Relaxed point defects in Pb3ZrTi2O9 (Pmm2)

Each is one defect in a periodic cell, named by the atoms that it adds and removes. Nearby atoms may have rearranged, and its site needn't be the most stable one. Unless it was free, the lattice is the bulk crystal's, which may come from another functional.

Ga in place of one Zr atom (GaO54Pb18Ti12Zr5, charge -1), loosely relaxed in r2SCAN:
90
Lattice="3.966 0 -8.7339 7.932 0 8.7339 0 -11.7906 4.3669" pbc="T T T"
O 3.968 -5.898 -5.903
O 3.972 -1.914 -5.892
Pb 3.961 -11.787 -4.328
Pb 4.031 -7.864 -4.298
Pb 4.019 -3.907 -4.299
O 5.927 -5.916 -3.87
O 5.957 -1.943 -3.707
Ga 5.95 -5.893 -2.007
Ti 5.953 -9.842 -1.943
Zr 2.034 -5.896 -1.892
Ti 2.007 -1.92 -1.918
Ti 5.952 -1.945 -1.946
O 5.95 -7.922 -1.557
O 5.949 -3.87 -1.564
O 5.948 -11.776 -1.5
O 3.978 -9.868 -1.545
O 4.097 -5.9 -1.529
O 7.806 -5.895 -1.543
O 1.995 -3.821 -1.524
O 3.977 -1.923 -1.544
O 7.922 -1.924 -1.548
O 1.988 -0.002 -1.49
O 5.947 -0.016 -1.503
O 9.915 -0.006 -1.48
Pb 3.969 -11.779 0.029
Pb 7.928 -11.771 0.035
Pb 4.085 -7.85 -0.004
Pb 7.819 -7.845 0.003
Pb 4.084 -3.934 -0.011
Pb 7.816 -3.943 -0.002
Pb 3.978 -0.008 0.029
Pb 7.926 -0.016 0.035
O 2.066 -5.896 0.454
O 9.81 -5.9 0.488
O 5.978 -5.898 0.602
O 1.967 -9.885 0.671
O 5.95 -9.836 0.686
O 5.939 -1.958 0.689
O 1.963 -1.907 0.674
O 9.962 -1.917 0.68
Ti 1.987 -9.877 2.429
Ti 9.941 -9.869 2.439
Zr 1.989 -5.892 2.41
Ti 1.985 -1.904 2.431
Ti 9.939 -1.924 2.438
Ti 5.93 -9.869 2.451
Zr 9.897 -5.898 2.458
Ti 5.93 -1.93 2.454
Zr 5.964 -5.899 2.571
O 3.965 -9.882 2.832
O 1.987 -7.965 2.835
O 1.982 -3.824 2.84
O 3.96 -1.911 2.841
O 7.936 -9.887 2.865
O 5.966 -7.985 2.889
O 9.901 -7.973 2.855
O 3.954 -5.896 2.909
O 5.955 -3.811 2.895
O 9.914 -3.821 2.86
O 7.938 -1.917 2.854
O 5.941 -0.002 2.881
O 9.924 0.001 2.881
O 7.947 -5.891 3.002
Pb 7.952 -8.03 4.428
Pb 7.956 -3.764 4.428
Pb 3.866 -7.887 4.463
Pb 3.877 -3.885 4.457
O 5.862 -5.9 4.898
O 10.038 -5.898 4.879
O 1.994 -9.837 5.031
O 5.966 -9.894 5.051
O 9.907 -9.878 5.052
O 5.964 -1.911 5.056
O 9.908 -1.922 5.055
Ti 5.931 -9.877 6.809
Ti 9.94 -9.874 6.812
Ti 5.931 -1.917 6.814
Zr 5.902 -5.897 6.853
O 3.958 -9.873 7.188
O 7.932 -9.861 7.21
O 5.939 -7.974 7.215
O 9.926 -7.972 7.206
O 7.934 -5.897 7.224
O 5.94 -3.821 7.22
O 7.935 -1.933 7.215
Pb 7.927 -7.988 8.738
Pb 7.925 -3.798 8.741
Pb 7.933 -11.785 8.777
O 5.98 -9.88 9.414
O 7.937 -9.877 11.562

Ga in place of one Zr atom (GaO54Pb18Ti12Zr5, charge +1), loosely relaxed in r2SCAN:
90
Lattice="3.966 0 -8.7339 7.932 0 8.7339 0 -11.7906 4.3669" pbc="T T T"
O 3.968 -1.914 -5.882
O 5.947 -0.029 -5.863
O 4.039 -5.924 -5.709
Pb 3.962 -11.782 -4.356
Pb 3.978 -8.012 -4.261
Pb 3.911 -3.75 -4.311
O 5.962 -1.947 -3.715
O 5.976 -7.064 -2.812
Ti 1.977 -1.885 -1.961
Ti 5.959 -1.907 -1.957
Ti 5.97 -9.979 -1.919
Zr 2.037 -5.862 -1.931
O 3.968 -9.874 -1.573
O 5.96 -7.944 -1.59
O 3.959 -1.903 -1.563
O 7.939 -1.902 -1.555
O 4.041 -5.797 -1.491
O 1.971 -3.781 -1.531
O 5.957 -3.786 -1.471
O 7.862 -5.808 -1.38
Ga 5.948 -5.691 -1.396
Pb 3.933 -11.765 0.035
Pb 7.961 -11.776 0.045
Pb 3.911 -7.936 -0.019
Pb 3.943 -3.74 0.015
Pb 8.028 -7.869 0.063
Pb 7.968 -3.748 0.059
O 1.985 -5.941 0.415
O 9.979 -5.963 0.525
O 5.874 -5.905 0.534
O 1.998 -9.814 0.649
O 5.936 -9.773 0.553
O 1.977 -1.935 0.687
O 5.936 -1.874 0.666
O 9.938 -1.899 0.657
Ti 5.946 -9.839 2.329
Zr 1.981 -5.9 2.335
Ti 9.928 -9.852 2.4
Ti 1.985 -9.845 2.41
Ti 1.978 -1.955 2.447
Ti 5.959 -1.899 2.426
Ti 9.912 -1.893 2.419
Zr 5.903 -5.895 2.526
Zr 9.956 -5.894 2.506
O 1.979 -11.768 2.828
O 5.945 -11.767 2.786
O 9.918 -11.773 2.82
O 3.975 -9.866 2.772
O 7.922 -9.871 2.77
O 5.972 -7.975 2.819
O 9.879 -7.97 2.836
O 7.929 -5.857 2.841
O 9.958 -3.802 2.842
O 7.934 -1.925 2.806
O 1.987 -7.949 2.912
O 1.978 -3.862 2.866
O 5.902 -3.804 2.855
O 3.96 -1.918 2.854
O 3.887 -5.922 3.027
Pb 3.996 -11.767 4.357
Pb 7.907 -11.731 4.363
Pb 7.932 -7.971 4.383
Pb 7.94 -3.853 4.394
Pb 4.007 -3.739 4.429
Pb 3.967 -8.033 4.472
O 9.896 -5.838 4.839
O 5.949 -5.854 4.855
O 5.962 -9.905 5.04
O 9.889 -9.893 5.004
O 5.91 -1.935 5.02
O 9.946 -1.927 5.007
O 2.005 -9.891 5.056
Ti 5.946 -9.876 6.8
Ti 9.905 -9.867 6.766
Zr 5.894 -5.861 6.823
Ti 5.944 -1.882 6.786
O 9.944 -7.96 7.139
O 9.911 -11.781 7.24
O 3.967 -9.882 7.181
O 7.932 -9.86 7.177
O 5.917 -7.955 7.183
O 7.926 -5.871 7.197
O 5.949 -3.788 7.235
O 7.931 -1.897 7.167
O 5.951 -11.789 7.26
Pb 7.899 -7.9 8.711
Pb 7.917 -3.793 8.72
Pb 7.936 -11.763 8.754
O 5.962 -9.822 9.367
O 7.935 -9.865 11.535

Sb in place of one Zr atom (O54Pb18SbTi12Zr5, charge +1), loosely relaxed in r2SCAN:
90
Lattice="3.966 0 -8.7339 7.932 0 8.7339 0 -11.7906 4.3669" pbc="T T T"
O 3.973 -1.924 -5.896
O 3.993 -5.897 -5.802
Pb 3.966 -11.78 -4.332
Pb 3.998 -7.91 -4.289
Pb 3.997 -3.875 -4.292
Pb 3.964 -0.017 -4.332
Pb 7.94 -0.023 -4.334
O 5.957 -1.957 -3.678
O 5.974 -5.903 -3.606
Ti 1.975 -1.909 -1.952
Ti 5.96 -9.861 -1.909
Zr 2.001 -5.895 -1.904
Ti 5.952 -1.931 -1.92
Sb 5.954 -5.895 -1.677
O 5.951 -11.779 -1.511
O 3.973 -9.86 -1.525
O 5.951 -7.9 -1.477
O 4.032 -5.899 -1.504
O 7.875 -5.898 -1.474
O 5.951 -3.891 -1.484
O 1.99 -3.81 -1.528
O 3.97 -1.934 -1.53
O 7.93 -1.934 -1.528
O 5.945 -0.019 -1.524
O 9.916 -0.004 -1.505
Pb 3.919 -8.049 0.063
Pb 8.005 -8.029 0.082
Pb 7.993 -3.76 0.074
Pb 3.92 -3.745 0.059
O 5.939 -5.897 0.413
O 1.983 -5.897 0.463
O 9.93 -5.903 0.495
O 5.943 -9.856 0.661
O 1.997 -9.842 0.677
O 1.995 -1.95 0.679
O 5.936 -1.937 0.655
O 9.922 -1.948 0.673
Ti 1.985 -9.869 2.44
Ti 5.945 -9.87 2.427
Ti 9.939 -9.869 2.446
Zr 1.983 -5.894 2.396
Zr 5.942 -5.897 2.434
Ti 1.979 -1.919 2.442
Ti 5.939 -1.926 2.422
Ti 9.926 -1.92 2.441
Zr 9.929 -5.896 2.465
O 3.965 -9.865 2.828
O 7.931 -9.869 2.824
O 5.946 -7.965 2.82
O 5.944 -3.828 2.822
O 3.96 -1.927 2.829
O 7.929 -1.923 2.821
O 1.987 -11.788 2.869
O 1.987 -7.956 2.874
O 9.916 -7.974 2.852
O 3.954 -5.897 2.901
O 7.925 -5.896 2.864
O 1.986 -3.834 2.871
O 9.917 -3.817 2.851
O 5.939 -0.001 2.858
Pb 3.967 -11.765 4.394
Pb 7.932 -11.772 4.39
Pb 7.931 -7.951 4.386
Pb 3.933 -7.917 4.434
Pb 3.931 -3.873 4.436
Pb 7.925 -3.836 4.388
Pb 7.928 -0.011 4.387
O 5.921 -5.895 4.849
O 9.933 -5.897 4.871
O 5.952 -9.879 5.017
O 9.92 -9.879 5.021
O 5.953 -1.918 5.021
O 9.912 -1.912 5.023
O 1.996 -9.834 5.068
Ti 5.955 -9.885 6.776
Ti 9.913 -9.88 6.781
Zr 5.933 -5.896 6.817
Ti 5.953 -1.91 6.779
O 9.922 -11.788 7.231
O 3.965 -9.859 7.213
O 7.929 -9.872 7.176
O 5.939 -7.978 7.206
O 9.925 -7.98 7.206
O 7.93 -5.897 7.199
O 5.94 -3.816 7.212
O 7.931 -1.921 7.185
Pb 7.915 -7.958 8.742
Pb 7.918 -3.829 8.746
O 5.959 -9.842 9.411
O 7.943 -9.869 11.572

Sb in place of one Zr atom (O54Pb18SbTi12Zr5, charge -1), loosely relaxed in r2SCAN:
90
Lattice="3.966 0 -8.7339 7.932 0 8.7339 0 -11.7906 4.3669" pbc="T T T"
Pb 3.97 -0.014 -8.688
O 3.956 -1.882 -5.966
O 3.965 -5.932 -5.845
O 5.95 -0.047 -5.789
Pb 3.915 -8.029 -4.327
Pb 4.017 -3.818 -4.328
Pb 3.953 -0.017 -4.324
Pb 7.952 -0.027 -4.334
O 5.948 -5.288 -4.056
O 5.953 -2.047 -3.674
Sb 5.948 -5.908 -2.09
Ti 5.964 -9.947 -1.901
Zr 1.988 -5.898 -1.9
Ti 5.946 -1.971 -1.903
Ti 1.974 -1.924 -1.912
O 3.946 -9.947 -1.507
O 5.948 -3.883 -1.488
O 1.931 -3.815 -1.496
O 3.964 -1.954 -1.544
O 7.931 -1.955 -1.537
O 5.953 -0.05 -1.485
O 9.9 -0.004 -1.499
O 3.953 -5.805 -1.399
O 7.946 -5.809 -1.408
O 5.954 -8.201 -1.29
Pb 3.948 -0.039 0.04
Pb 4.02 -7.94 0.05
Pb 7.874 -7.916 0.056
Pb 3.986 -3.933 0.058
Pb 7.891 -3.932 0.07
Pb 7.946 -0.066 0.05
O 1.963 -5.915 0.489
O 9.922 -5.93 0.522
O 5.982 -5.909 0.582
O 5.98 -1.941 0.636
O 9.911 -1.879 0.646
O 1.968 -1.799 0.575
O 5.965 -9.985 0.734
O 1.992 -9.836 0.693
Ti 1.98 -1.902 2.338
Ti 9.91 -9.9 2.432
Ti 5.949 -1.928 2.402
Ti 9.923 -1.914 2.407
Ti 1.988 -9.867 2.453
Ti 5.969 -9.932 2.479
Zr 1.979 -5.892 2.457
Zr 5.955 -5.902 2.534
Zr 9.917 -5.893 2.489
O 1.968 -3.761 2.59
O 1.995 -11.776 2.84
O 6.008 -3.81 2.809
O 9.87 -3.812 2.784
O 3.977 -1.893 2.754
O 7.938 -1.909 2.835
O 3.97 -9.873 2.866
O 7.939 -9.886 2.86
O 1.987 -7.962 2.908
O 5.942 -8.011 2.884
O 9.922 -7.999 2.883
O 3.96 -5.909 2.878
O 5.987 -0.015 2.866
O 9.882 -0.005 2.89
O 7.945 -5.961 2.956
Pb 4.006 -8.042 4.412
Pb 7.942 -7.99 4.414
Pb 3.903 -3.811 4.406
Pb 7.944 -3.775 4.403
Pb 7.931 -0.012 4.404
O 5.909 -5.906 4.878
O 9.968 -5.891 4.876
O 1.994 -9.877 5.048
O 5.929 -9.868 5.042
O 9.95 -9.862 5.053
O 6.001 -1.926 5.051
O 9.864 -1.934 5.056
Ti 5.947 -9.888 6.813
Ti 9.927 -9.88 6.821
Zr 5.941 -5.9 6.831
Ti 5.952 -1.937 6.814
O 3.995 -9.956 7.209
O 7.934 -9.846 7.202
O 5.906 -7.984 7.211
O 9.96 -7.978 7.21
O 5.998 -3.821 7.227
O 7.925 -1.893 7.219
O 7.93 -5.936 7.276
Pb 7.921 -7.945 8.772
Pb 7.937 -3.867 8.774
O 5.949 -9.88 9.409
O 7.931 -9.859 11.573

Sb in place of one Zr atom (O54Pb18SbTi12Zr5, atomic moments summing to 0.9 μB), loosely relaxed in r2SCAN:
90
Lattice="3.966 0 -8.7339 7.932 0 8.7339 0 -11.7906 4.3669" pbc="T T T"
Pb 3.97 -0.013 -8.693
O 3.968 -1.919 -5.919
O 3.976 -5.903 -5.82
O 5.951 -0.024 -5.843
Pb 3.941 -7.988 -4.32
Pb 4.05 -3.9 -4.292
Pb 3.962 -0.026 -4.333
Pb 7.942 -0.035 -4.34
O 5.953 -5.65 -3.815
O 5.958 -2.021 -3.679
Ti 5.962 -9.897 -1.92
Zr 1.984 -5.904 -1.907
Ti 1.975 -1.922 -1.942
Ti 5.949 -1.938 -1.91
Sb 5.957 -5.888 -1.805
O 3.967 -9.895 -1.52
O 5.95 -8.005 -1.473
O 1.964 -3.819 -1.514
O 3.96 -1.937 -1.536
O 7.94 -1.933 -1.527
O 1.986 -0.002 -1.51
O 5.952 -0.017 -1.519
O 9.913 -0.005 -1.502
O 3.974 -5.854 -1.435
O 7.932 -5.859 -1.431
O 5.95 -3.835 -1.434
Pb 3.961 -8.011 0.049
Pb 3.957 -0.006 0.033
Pb 7.937 -0.019 0.036
Pb 7.947 -7.987 0.051
Pb 3.93 -3.811 0.057
Pb 7.967 -3.819 0.071
O 1.964 -5.917 0.485
O 5.957 -5.919 0.492
O 9.936 -5.921 0.51
O 1.997 -9.854 0.678
O 5.957 -9.878 0.671
O 1.982 -1.911 0.651
O 5.956 -1.907 0.658
O 9.923 -1.921 0.671
Ti 1.985 -9.879 2.44
Ti 5.96 -9.892 2.432
Ti 9.925 -9.887 2.435
Zr 1.98 -5.92 2.433
Ti 1.978 -1.921 2.415
Ti 5.937 -1.928 2.422
Ti 9.933 -1.927 2.438
Zr 5.948 -5.897 2.47
Zr 9.919 -5.895 2.477
O 3.968 -9.874 2.838
O 7.936 -9.872 2.829
O 1.982 -3.822 2.807
O 5.988 -3.824 2.805
O 9.877 -3.822 2.82
O 3.967 -1.924 2.803
O 7.933 -1.908 2.837
O 1.986 -7.975 2.877
O 5.933 -7.99 2.857
O 9.932 -7.991 2.868
O 7.932 -5.952 2.904
O 3.958 -5.898 2.887
O 5.949 -0.005 2.874
O 9.916 -0.004 2.879
Pb 3.987 -7.996 4.408
Pb 7.934 -7.963 4.395
Pb 3.879 -3.9 4.436
Pb 7.93 -3.799 4.384
Pb 7.93 -0.014 4.396
O 5.918 -5.912 4.859
O 9.948 -5.922 4.873
O 1.998 -9.879 5.043
O 5.933 -9.877 5.031
O 9.941 -9.874 5.038
O 5.979 -1.923 5.033
O 9.883 -1.923 5.031
Ti 5.952 -9.888 6.796
Ti 9.919 -9.885 6.803
Zr 5.944 -5.902 6.817
Ti 5.954 -1.924 6.792
O 3.974 -9.895 7.211
O 7.932 -9.871 7.181
O 5.933 -7.983 7.208
O 9.936 -7.984 7.211
O 7.929 -5.917 7.248
O 5.966 -3.822 7.222
O 7.93 -1.916 7.202
Pb 7.914 -7.957 8.76
Pb 7.923 -3.842 8.764
O 5.953 -9.86 9.406
O 7.938 -9.874 11.572

Cu in place of one Pb atom (CuO54Pb17Ti12Zr6, charge -1), loosely relaxed in r2SCAN:
90
Lattice="3.966 0 -8.7339 7.932 0 8.7339 0 -11.7906 4.3669" pbc="T T T"
Pb 3.958 -0.026 -8.648
O 3.965 -5.261 -6.064
O 3.965 -1.953 -5.917
Cu 3.966 -8.105 -5.645
Pb 3.96 -3.794 -4.256
O 5.896 -5.716 -3.875
O 5.977 -1.966 -3.663
Ti 5.936 -9.879 -1.98
Zr 2.018 -5.904 -1.951
Zr 5.923 -5.908 -1.922
Ti 1.946 -1.944 -1.89
Ti 5.952 -1.937 -1.895
O 5.939 -11.78 -1.461
O 3.967 -9.894 -1.536
O 5.945 -7.982 -1.546
O 7.916 -5.922 -1.471
O 1.997 -3.84 -1.474
O 5.949 -3.843 -1.46
O 3.984 -1.964 -1.501
O 7.913 -1.955 -1.492
O 2.076 -0.041 -1.485
O 9.825 -0.036 -1.468
O 3.964 -5.89 -1.403
Pb 3.955 -11.773 0.032
Pb 3.962 -7.968 0.036
Pb 7.933 -11.774 0.053
Pb 7.877 -7.957 0.052
Pb 7.932 -3.85 0.062
Pb 3.944 -3.845 0.075
Pb 3.956 -0.04 0.069
Pb 7.937 -0.033 0.071
O 5.968 -5.967 0.535
O 1.913 -5.925 0.573
O 9.982 -5.861 0.553
O 2.037 -9.852 0.738
O 5.935 -9.83 0.706
O 2.02 -1.889 0.671
O 5.952 -1.913 0.691
O 9.88 -1.897 0.675
Ti 1.993 -1.916 2.437
Ti 9.895 -1.917 2.439
Ti 1.997 -9.934 2.499
Ti 5.947 -9.88 2.466
Ti 9.912 -9.932 2.481
Zr 5.949 -5.892 2.493
Ti 5.948 -1.897 2.456
Zr 1.931 -5.907 2.566
Zr 9.965 -5.902 2.552
O 2.178 -3.76 2.814
O 5.95 -3.81 2.84
O 9.719 -3.759 2.826
O 5.944 -11.788 2.864
O 3.97 -9.828 2.878
O 7.931 -9.83 2.863
O 1.883 -7.976 2.91
O 5.951 -7.979 2.912
O 10.017 -7.972 2.874
O 3.954 -5.941 2.911
O 7.947 -5.939 2.91
O 3.998 -1.835 2.857
O 7.897 -1.837 2.86
Pb 4.008 -7.97 4.443
Pb 7.888 -7.966 4.43
Pb 3.926 -3.805 4.416
Pb 7.951 -3.802 4.408
O 9.991 -5.729 4.839
O 5.948 -5.982 4.894
O 2.026 -9.973 5.009
O 9.887 -9.964 5.004
O 5.954 -9.804 5.057
O 9.888 -1.963 5.075
O 5.952 -1.907 5.07
Ti 9.941 -9.879 6.747
Ti 5.952 -9.862 6.825
Ti 5.964 -1.937 6.833
Zr 5.943 -5.895 6.853
O 3.956 -9.858 7.202
O 7.947 -9.864 7.196
O 9.928 -7.978 7.188
O 7.955 -5.924 7.237
O 5.936 -3.834 7.228
O 7.929 -1.877 7.197
O 9.926 -11.778 7.27
O 5.944 -11.75 7.259
O 5.944 -7.972 7.264
Pb 7.981 -7.942 8.728
Pb 7.931 -11.759 8.796
Pb 7.938 -4.024 8.909
O 5.927 -9.888 9.456
O 7.936 -10.125 11.487

Cu in place of one Pb atom (CuO54Pb17Ti12Zr6, charge +1), loosely relaxed in r2SCAN:
90
Lattice="3.966 0 -8.7339 7.932 0 8.7339 0 -11.7906 4.3669" pbc="T T T"
O 3.966 -1.951 -5.946
O 3.964 -5.824 -5.792
Pb 3.947 -7.957 -4.263
Pb 3.966 -3.77 -4.32
O 5.982 -6.014 -3.838
O 2.024 -1.877 -3.661
O 5.936 -1.856 -3.665
Ti 5.938 -9.875 -2.001
Zr 1.964 -5.921 -1.88
Zr 5.948 -5.873 -1.873
Ti 2.06 -1.954 -1.9
Ti 5.936 -1.901 -1.905
O 5.96 -11.788 -1.569
O 3.964 -9.847 -1.586
O 1.949 -3.815 -1.585
O 5.929 -3.791 -1.568
O 5.951 -7.984 -1.473
O 3.955 -5.926 -1.468
O 7.947 -1.856 -1.545
O 3.948 -1.846 -1.532
O 7.937 -5.911 -1.446
O 1.828 -0.001 -1.411
O 10.067 -0.006 -1.428
Pb 3.965 -11.78 -0.017
Pb 7.893 -11.787 0.043
Pb 3.98 -7.998 0.028
Pb 7.88 -8.001 0.042
Pb 3.927 -3.908 0.109
Pb 7.974 -3.9 0.119
Pb 3.984 -0.005 0.143
O 5.937 -5.861 0.515
O 2.01 -5.747 0.531
O 9.891 -5.704 0.543
O 2.084 -2.039 0.641
O 2.01 -9.908 0.719
O 5.938 -9.92 0.696
O 9.824 -2.065 0.65
O 5.936 -1.901 0.682
Ti 1.976 -1.907 2.38
Ti 5.934 -1.921 2.445
Ti 9.929 -1.918 2.39
Ti 5.937 -9.895 2.459
Ti 2.067 -9.833 2.481
Ti 9.83 -9.83 2.459
Zr 1.972 -5.87 2.494
Zr 5.941 -5.913 2.478
Zr 9.917 -5.875 2.511
O 3.952 -9.932 2.828
O 7.947 -9.93 2.821
O 1.916 -7.97 2.789
O 5.955 -8.003 2.82
O 9.99 -7.973 2.772
O 3.966 -1.917 2.845
O 7.92 -1.927 2.846
O 9.897 -0.003 2.797
O 3.961 -5.897 2.924
O 7.927 -5.887 2.912
O 2 -3.795 2.918
O 5.939 -3.824 2.887
O 9.893 -3.797 2.935
O 5.953 -11.787 2.967
Pb 7.953 -0.002 4.314
Pb 3.943 -3.788 4.413
Pb 7.92 -3.786 4.414
Pb 7.903 -11.785 4.5
Pb 3.935 -7.856 4.494
Pb 7.871 -7.888 4.478
O 5.97 -6.017 4.903
O 9.887 -6.017 4.891
O 2.067 -9.751 4.994
O 9.84 -9.751 5.001
O 5.967 -9.865 5.06
O 5.919 -1.91 5.056
Ti 9.937 -9.873 6.737
Ti 5.937 -9.872 6.825
Ti 5.86 -1.956 6.818
Zr 5.958 -5.916 6.871
O 5.946 -11.788 7.222
O 3.96 -9.866 7.198
O 7.931 -9.867 7.22
O 5.992 -3.812 7.161
O 7.932 -1.828 7.237
O 5.95 -7.982 7.29
O 9.903 -7.993 7.282
O 7.929 -5.93 7.335
Cu 7.931 -0.004 7.456
Pb 7.948 -8.041 8.799
Pb 7.917 -3.849 8.845
O 5.938 -9.896 9.432
O 7.929 -9.971 11.618

Cu in place of one Pb atom (CuO54Pb17Ti12Zr6, atomic moments summing to 1 μB), relaxed in r2SCAN:
90
Lattice="3.966 0 -8.7339 7.932 0 8.7339 0 -11.7906 4.3669" pbc="T T T"
O 3.965 -1.943 -5.927
O 3.963 -5.846 -5.802
Pb 3.949 -8.026 -4.297
Pb 3.961 -3.789 -4.317
O 5.988 -5.98 -3.843
O 2.029 -1.885 -3.665
O 5.937 -1.866 -3.664
Ti 5.938 -9.876 -1.986
Zr 1.967 -5.912 -1.879
Zr 5.945 -5.885 -1.881
Ti 2.038 -1.94 -1.902
Ti 5.941 -1.907 -1.9
O 5.955 -11.788 -1.553
O 3.965 -9.848 -1.569
O 1.992 -3.823 -1.56
O 5.941 -3.808 -1.56
O 5.95 -7.989 -1.473
O 3.959 -5.94 -1.469
O 3.962 -1.883 -1.517
O 7.935 -1.885 -1.529
O 7.932 -5.933 -1.447
O 1.926 -0.002 -1.437
O 9.968 -0.004 -1.449
Pb 3.967 -11.78 0.003
Pb 7.905 -11.788 0.04
Pb 3.977 -7.977 0.04
Pb 7.89 -7.984 0.048
Pb 3.926 -3.888 0.083
Pb 7.966 -3.885 0.094
Pb 3.942 -0.004 0.093
O 5.939 -5.868 0.519
O 2.022 -5.793 0.531
O 9.882 -5.761 0.539
O 2.056 -2.033 0.65
O 2.013 -9.903 0.707
O 5.94 -9.913 0.7
O 9.847 -2.047 0.659
O 5.942 -1.928 0.682
Ti 1.973 -1.908 2.393
Ti 5.936 -1.921 2.439
Ti 9.926 -1.917 2.404
Ti 5.938 -9.887 2.463
Ti 2.04 -9.85 2.47
Ti 9.853 -9.848 2.457
Zr 1.971 -5.878 2.494
Zr 5.943 -5.902 2.482
Zr 9.915 -5.881 2.502
O 3.96 -9.9 2.843
O 7.933 -9.903 2.838
O 1.972 -7.966 2.807
O 5.953 -7.985 2.824
O 9.921 -7.967 2.803
O 3.961 -1.916 2.842
O 7.926 -1.922 2.849
O 9.899 -0.001 2.818
O 5.948 -11.787 2.949
O 3.963 -5.871 2.924
O 7.925 -5.86 2.917
O 1.99 -3.795 2.914
O 5.941 -3.814 2.893
O 9.903 -3.797 2.927
O 5.947 0.001 2.857
Pb 7.943 -0.004 4.336
Pb 3.945 -3.8 4.417
Pb 7.924 -3.802 4.421
Pb 7.945 -11.788 4.453
Pb 3.934 -7.884 4.462
Pb 7.906 -7.905 4.454
O 5.964 -5.982 4.904
O 9.876 -5.977 4.895
O 2.044 -9.76 5.004
O 9.86 -9.76 5.018
O 5.962 -9.844 5.057
O 5.916 -1.906 5.059
Ti 5.939 -9.871 6.815
Ti 9.939 -9.874 6.76
Ti 5.89 -1.941 6.821
Zr 5.955 -5.91 6.87
O 3.96 -9.866 7.198
O 7.933 -9.87 7.226
O 5.942 -3.821 7.181
O 7.932 -1.913 7.201
O 5.954 -7.984 7.287
O 9.9 -7.99 7.283
O 7.928 -5.921 7.327
Cu 7.93 -0.006 7.512
Pb 7.941 -8.022 8.799
Pb 7.915 -3.783 8.809
O 5.93 -9.891 9.429
O 7.926 -9.888 11.578

N in place of one O atom (NO53Pb18Ti12Zr6, charge -1), loosely relaxed in r2SCAN:
90
Lattice="3.966 0 -8.7339 7.932 0 8.7339 0 -11.7906 4.3669" pbc="T T T"
Pb 3.973 -0.003 -8.693
O 3.958 -1.92 -5.894
O 3.967 -5.893 -5.826
O 5.948 -0.028 -5.829
Pb 3.981 -7.959 -4.317
Pb 3.967 -3.843 -4.325
Pb 3.979 -0.003 -4.334
Pb 7.919 -0.003 -4.338
O 5.965 -5.851 -3.883
O 5.955 -1.938 -3.685
Ti 5.953 -9.846 -1.976
Zr 1.989 -5.899 -1.887
Zr 5.951 -5.911 -1.915
Ti 1.978 -1.919 -1.936
Ti 5.947 -1.919 -1.921
O 3.951 -9.94 -1.548
N 5.95 -7.992 -1.534
O 3.967 -5.798 -1.464
O 7.934 -5.804 -1.457
O 1.956 -3.804 -1.52
O 5.95 -3.785 -1.476
O 3.957 -1.916 -1.534
O 7.938 -1.912 -1.529
O 1.98 -0.001 -1.506
O 5.95 -0.004 -1.473
Pb 4.096 -7.97 -0.013
Pb 7.807 -7.972 -0.018
Pb 3.978 -3.842 0.041
Pb 7.92 -3.837 0.042
Pb 3.946 -0.001 0.042
Pb 7.942 -0.005 0.043
O 1.954 -5.851 0.494
O 5.953 -5.866 0.531
O 9.952 -5.86 0.505
O 1.963 -9.881 0.679
O 5.958 -9.895 0.708
O 1.978 -1.899 0.671
O 5.956 -1.925 0.683
O 9.92 -1.923 0.679
Ti 1.988 -9.875 2.439
Ti 9.925 -9.877 2.432
Ti 1.979 -1.905 2.435
Ti 5.951 -1.917 2.444
Ti 9.912 -1.919 2.441
Ti 5.953 -9.881 2.471
Zr 1.982 -5.889 2.451
Zr 5.95 -5.894 2.492
Zr 9.916 -5.904 2.462
O 3.968 -9.876 2.84
O 1.98 -3.81 2.849
O 3.969 -1.919 2.835
O 7.933 -1.94 2.841
O 9.916 -11.788 2.878
O 7.939 -9.879 2.85
O 1.975 -7.969 2.859
O 5.958 -7.977 2.855
O 9.918 -7.979 2.857
O 3.962 -5.889 2.898
O 7.938 -5.892 2.918
O 5.949 -3.816 2.868
O 9.918 -3.822 2.862
O 5.978 -0.009 2.869
O 9.888 -0.011 2.875
Pb 3.921 -7.952 4.417
Pb 7.94 -7.96 4.405
Pb 3.947 -3.838 4.411
Pb 7.937 -3.833 4.413
O 5.94 -5.895 4.881
O 9.928 -5.893 4.883
O 1.992 -9.893 4.971
O 5.963 -9.871 5.032
O 9.92 -9.87 5.046
O 5.958 -1.922 5.038
O 9.911 -1.937 5.035
Ti 5.945 -9.878 6.796
Ti 9.927 -9.878 6.81
Zr 5.942 -5.898 6.845
Ti 5.953 -1.915 6.8
O 3.989 -9.942 7.176
O 7.933 -9.857 7.205
O 5.924 -7.978 7.205
O 9.943 -7.976 7.208
O 5.973 -3.805 7.214
O 7.93 -1.901 7.196
O 7.932 -5.905 7.252
Pb 7.931 -11.782 8.778
Pb 7.929 -7.968 8.765
Pb 7.929 -3.848 8.778
O 5.982 -9.886 9.408
O 7.932 -9.873 11.574
